Relaxed structures: bilayer Ta2PtSe7

The layers stand free in vacuum.

One layer alone (2 Pt, 14 Se and 4 Ta atoms), relaxed in r2SCAN+rVV10:
20
Lattice="3.5478 0 0 0 18.8134 0 0 0 27" pbc="T T F"
Se 1.774 7.698 13.916
Se 1.774 5.148 14.506
Se 0 2.072 14.653
Se 0 14.936 15.437
Se 1.774 17.974 15.432
Ta 0 6.749 15.599
Pt 1.774 3.048 16.164
Se 0 9.427 16.186
Se 1.774 11.971 16.545
Ta 0 0.639 16.68
Ta 1.774 15.813 17.053
Se 0 4.481 17.188
Se 1.774 7.024 17.548
Pt 0 13.404 17.569
Ta 1.774 9.703 18.135
Se 1.774 1.516 18.296
Se 0 17.291 18.301
Se 1.774 14.38 19.081
Se 0 11.305 19.227
Se 0 8.754 19.818
